Relaxed structures: P63/mmc Ti(0001) on Fd-3m La2Hf2O7(110)

11 cells of Ti(0001) on 1 of La2Hf2O7(110), with [5-4-10] along [1-10]; the film is strained by +3.1% and −3.3% in the plane and −0.4% along its normal. The learned potential PET-MAD placed the film on the substrate, for up to three pairs of terminations. DFT then relaxed up to 6 Å on each side of the interface, with the rest of the substrate held and the rest of the film rigid, and the same atoms of each slab alone.

The interface (20 Hf, 20 La, 70 O and 55 Ti atoms), relaxed in r2SCAN+rVV10:
165
Lattice="7.5917 0 0 0 10.7363 0 0 0 44.8" pbc="T T F"
O 1.687 8.109 7.275
O 5.905 8.106 7.28
La 3.79 9.571 7.485
Hf 7.59 9.229 7.619
O 1.476 0.012 7.836
O 6.118 0.011 7.834
O 3.797 0.723 9.114
La 1.924 6.697 9.247
La 5.668 6.697 9.246
O 3.793 8.301 9.302
Hf 1.805 1.203 9.437
Hf 5.788 1.2 9.437
O 0 2.124 9.367
O 3.796 5.185 9.356
O 0.001 5.505 9.384
O 0.002 8.545 9.431
O 2.256 2.701 10.802
O 5.335 2.703 10.799
O 1.581 10.7 10.938
O 6.01 10.699 10.941
La 7.59 4.045 11.102
Hf 3.795 4.097 11.127
Hf 0 9.323 11.329
La 3.795 9.255 11.343
O 2.236 5.364 11.624
O 5.355 5.362 11.626
O 1.579 8.074 11.615
O 6.014 8.072 11.612
O 3.796 0 13.148
La 1.898 1.342 13.148
La 5.694 1.342 13.148
O 0 2.684 13.148
O 3.796 3.165 13.148
O 0 5.849 13.148
Hf 1.898 6.71 13.148
Hf 5.694 6.71 13.148
O 3.796 7.572 13.148
O 0 10.256 13.148
O 2.238 5.368 14.706
O 5.354 5.368 14.706
O 1.558 8.052 14.706
O 6.034 8.052 14.706
La 0 4.026 15.046
Hf 3.796 4.026 15.046
Hf 0 9.394 15.046
La 3.796 9.394 15.046
O 1.558 0 15.386
O 6.034 0 15.386
O 2.238 2.684 15.386
O 5.354 2.684 15.386
O 3.796 0.481 16.944
Hf 1.898 1.342 16.944
Hf 5.694 1.342 16.944
O 0 2.203 16.944
O 3.796 4.887 16.944
O 0 5.368 16.944
La 1.898 6.71 16.944
La 5.694 6.71 16.944
O 3.796 8.052 16.944
O 0 8.533 16.944
O 1.558 0 18.502
O 6.034 0 18.502
O 2.238 2.684 18.502
O 5.354 2.684 18.502
La 0 4.026 18.842
Hf 3.796 4.026 18.842
Hf 0 9.394 18.842
La 3.796 9.394 18.842
O 2.238 5.368 19.181
O 5.354 5.368 19.181
O 1.558 8.052 19.181
O 6.034 8.052 19.181
La 5.67 1.386 20.7
O 7.588 2.681 20.741
O 3.781 3.159 20.742
O 0.006 5.848 20.71
Hf 1.888 6.688 20.725
Hf 5.714 6.681 20.736
O 3.8 7.547 20.729
La 1.92 1.377 20.756
O 0.012 10.27 20.785
O 3.808 10.701 20.791
O 5.331 5.356 22.248
O 6.068 8.121 22.181
O 2.218 5.377 22.291
O 1.597 8.077 22.258
La 3.862 9.142 22.576
Hf 0.033 9.321 22.628
Hf 3.78 4.101 22.701
La 7.553 4.099 22.706
O 5.371 2.718 22.925
O 2.197 2.716 22.967
O 1.588 10.726 23.096
O 6.028 10.683 23.166
Hf 5.752 1.437 24.418
Hf 1.806 1.398 24.458
O 7.577 2.26 24.508
O 3.769 5.001 24.52
O 7.545 5.459 24.49
O 0.105 8.395 24.549
La 1.93 6.534 24.642
O 3.841 8.096 24.649
O 3.781 1.062 24.788
La 5.586 6.395 25.048
O 1.462 0.02 26.071
O 6.082 0.254 26.149
Hf 7.465 9.499 26.175
La 3.875 9.846 26.273
O 6.243 7.962 27.101
O 1.554 6.579 27.225
Ti 6.135 0.983 28.098
Ti 1.358 0.306 28.187
Ti 7.467 6.252 28.172
Ti 2.663 5.303 28.303
Ti 0.555 3.147 28.415
Ti 5.42 4.287 28.43
Ti 3.441 2.277 28.474
Ti 4.807 7.2 28.467
Ti 2.022 8.124 28.489
Ti 6.911 9.079 28.83
Ti 3.978 10.151 28.991
Ti 0.924 4.912 30.493
Ti 1.707 1.948 30.619
Ti 6.452 2.945 30.608
Ti 3.681 4 30.601
Ti 5.84 5.911 30.631
Ti 3.08 6.857 30.676
Ti 0.364 7.636 30.734
Ti 7.151 0.203 30.75
Ti 4.421 1.192 30.82
Ti 5.091 8.712 30.834
Ti 2.122 9.817 30.8
Ti 1.332 0.333 33.016
Ti 6.163 1.309 33.016
Ti 3.403 2.285 33.016
Ti 0.642 3.261 33.016
Ti 5.473 4.237 33.016
Ti 2.713 5.213 33.016
Ti 7.544 6.189 33.016
Ti 4.783 7.165 33.016
Ti 2.022 8.141 33.016
Ti 6.854 9.117 33.016
Ti 4.093 10.093 33.016
Ti 7.177 0.087 35.363
Ti 4.416 1.063 35.363
Ti 1.655 2.039 35.363
Ti 6.487 3.015 35.363
Ti 3.726 3.991 35.363
Ti 0.965 4.967 35.363
Ti 5.796 5.943 35.363
Ti 3.036 6.919 35.363
Ti 0.275 7.895 35.363
Ti 5.106 8.871 35.363
Ti 2.346 9.847 35.363
Ti 1.284 0.362 37.532
Ti 6.115 1.338 37.532
Ti 3.354 2.314 37.532
Ti 0.594 3.29 37.532
Ti 5.425 4.266 37.532
Ti 2.664 5.242 37.532
Ti 7.495 6.218 37.532
Ti 4.735 7.194 37.532
Ti 1.974 8.17 37.532
Ti 6.805 9.146 37.532
Ti 4.045 10.122 37.532

The slab of Fd-3m La2Hf2O7(110) alone (20 Hf, 20 La and 70 O atoms), relaxed in r2SCAN+rVV10:
110
Lattice="7.5917 0 0 0 10.7363 0 0 0 33.6" pbc="T T F"
O 1.687 8.109 7.139
O 5.905 8.106 7.144
La 3.79 9.571 7.348
Hf 7.59 9.229 7.482
O 1.476 0.012 7.7
O 6.118 0.011 7.698
O 3.797 0.723 8.977
La 1.924 6.697 9.11
La 5.668 6.697 9.109
O 0 2.124 9.23
O 3.796 5.185 9.22
O 0.001 5.505 9.247
O 3.793 8.301 9.166
Hf 1.805 1.203 9.3
Hf 5.788 1.2 9.3
O 0.002 8.545 9.294
O 2.256 2.701 10.665
O 5.335 2.703 10.662
O 1.581 10.7 10.802
O 6.01 10.699 10.804
La 7.59 4.045 10.965
Hf 3.795 4.097 10.991
Hf 0 9.323 11.192
La 3.795 9.255 11.206
O 2.236 5.364 11.488
O 5.355 5.362 11.49
O 1.579 8.074 11.478
O 6.014 8.072 11.476
O 3.796 0 13.011
La 1.898 1.342 13.011
La 5.694 1.342 13.011
O 0 2.684 13.011
O 3.796 3.165 13.011
O 0 5.849 13.011
Hf 1.898 6.71 13.011
Hf 5.694 6.71 13.011
O 3.796 7.572 13.011
O 0 10.256 13.011
O 2.238 5.368 14.569
O 5.354 5.368 14.569
O 1.558 8.052 14.569
O 6.034 8.052 14.569
La 0 4.026 14.909
Hf 3.796 4.026 14.909
Hf 0 9.394 14.909
La 3.796 9.394 14.909
O 1.558 0 15.249
O 6.034 0 15.249
O 2.238 2.684 15.249
O 5.354 2.684 15.249
O 3.796 0.481 16.807
Hf 1.898 1.342 16.807
Hf 5.694 1.342 16.807
O 0 2.203 16.807
O 3.796 4.887 16.807
O 0 5.368 16.807
La 1.898 6.71 16.807
La 5.694 6.71 16.807
O 3.796 8.052 16.807
O 0 8.533 16.807
O 1.558 0 18.365
O 6.034 0 18.365
O 2.238 2.684 18.365
O 5.354 2.684 18.365
La 0 4.026 18.705
Hf 3.796 4.026 18.705
Hf 0 9.394 18.705
La 3.796 9.394 18.705
O 2.238 5.368 19.045
O 5.354 5.368 19.045
O 1.558 8.052 19.045
O 6.034 8.052 19.045
O 3.796 0.035 20.595
La 1.928 1.437 20.597
La 5.663 1.437 20.597
O 3.796 3.19 20.64
O 0 5.876 20.558
Hf 1.888 6.659 20.597
Hf 5.704 6.659 20.597
O 3.796 7.567 20.599
O 0 10.294 20.597
O 0 2.73 20.657
O 2.222 5.346 22.142
O 5.37 5.344 22.14
O 1.56 8.049 22.132
O 6.033 8.049 22.132
Hf 0 9.332 22.386
La 3.797 9.257 22.369
La 7.591 4.024 22.717
Hf 3.796 4.118 22.677
O 1.602 10.692 22.813
O 5.989 10.692 22.812
O 2.261 2.709 22.972
O 5.33 2.709 22.972
Hf 1.81 1.196 24.31
Hf 5.781 1.194 24.31
O 0.001 8.579 24.318
O 0 2.115 24.382
O 3.796 5.205 24.415
O 0.001 5.521 24.412
O 3.796 8.306 24.434
La 1.916 6.743 24.49
La 5.677 6.744 24.495
O 3.796 0.762 24.674
O 1.477 0.025 25.925
O 6.118 0.023 25.923
Hf 7.59 9.247 26.131
La 3.787 9.586 26.268
O 1.697 8.137 26.47
O 5.902 8.132 26.471

The strained slab of P63/mmc Ti(0001) alone (55 Ti atoms), relaxed in r2SCAN+rVV10:
55
Lattice="7.5917 0 0 0 10.7363 0 0 0 22.4" pbc="T T F"
Ti 1.333 0.279 6.705
Ti 6.164 1.254 6.702
Ti 3.403 2.233 6.703
Ti 0.644 3.208 6.704
Ti 5.474 4.184 6.705
Ti 2.712 5.16 6.703
Ti 7.544 6.136 6.703
Ti 4.785 7.112 6.704
Ti 2.023 8.088 6.702
Ti 6.855 9.065 6.704
Ti 4.094 10.04 6.705
Ti 7.201 0.01 8.856
Ti 4.441 0.987 8.855
Ti 1.682 1.961 8.856
Ti 6.513 2.936 8.855
Ti 3.75 3.914 8.855
Ti 0.99 4.89 8.856
Ti 5.823 5.866 8.856
Ti 3.062 6.842 8.855
Ti 0.301 7.817 8.854
Ti 5.133 8.793 8.856
Ti 2.371 9.768 8.856
Ti 1.364 0.272 11.201
Ti 6.195 1.248 11.201
Ti 3.434 2.224 11.201
Ti 0.673 3.2 11.201
Ti 5.504 4.176 11.201
Ti 2.744 5.152 11.201
Ti 7.575 6.128 11.201
Ti 4.814 7.104 11.201
Ti 2.054 8.08 11.201
Ti 6.885 9.056 11.201
Ti 4.124 10.032 11.201
Ti 7.208 0.026 13.548
Ti 4.447 1.002 13.548
Ti 1.687 1.978 13.548
Ti 6.518 2.954 13.548
Ti 3.757 3.93 13.548
Ti 0.997 4.906 13.548
Ti 5.828 5.882 13.548
Ti 3.067 6.858 13.548
Ti 0.306 7.834 13.548
Ti 5.137 8.81 13.548
Ti 2.377 9.786 13.548
Ti 1.315 0.3 15.718
Ti 6.146 1.276 15.718
Ti 3.385 2.252 15.718
Ti 0.625 3.229 15.718
Ti 5.456 4.205 15.718
Ti 2.695 5.181 15.718
Ti 7.527 6.157 15.718
Ti 4.766 7.133 15.718
Ti 2.005 8.109 15.718
Ti 6.836 9.085 15.718
Ti 4.076 10.061 15.718
